Relaxed surfaces of Ta3C6Ti6Au4 (R-3m)

Miller indices refer to the conventional cell with roughly a = 3.1 Å, c = 90.1 Å. A slab's termination, or an adsorbate's site, needn't be the most stable one. Unless it was free, the lattice is the bulk crystal's, which may come from another functional.

A (0001) slab (4 Au, 6 C, 3 Ta and 6 Ti atoms), relaxed in r2SCAN:
19
Lattice="3.1217 0 0 -1.5608 2.7034 0 0 0 42.3893" pbc="T T F"
Au 0 0 7.493
Ti 0 1.802 9.577
C 1.561 0.901 10.632
Ta 0 0 11.968
C 0 1.802 13.306
Ti 1.561 0.901 14.374
Au 0 0 16.581
Ti 1.561 0.901 18.784
C 0 1.802 19.862
Ta 0 0 21.195
C 1.561 0.901 22.527
Ti 0 1.802 23.605
Au 0 0 25.808
Ti 0 1.802 28.016
C 1.561 0.901 29.084
Ta 0 0 30.421
C 0 1.802 31.757
Ti 1.561 0.901 32.813
Au 0 0 34.897
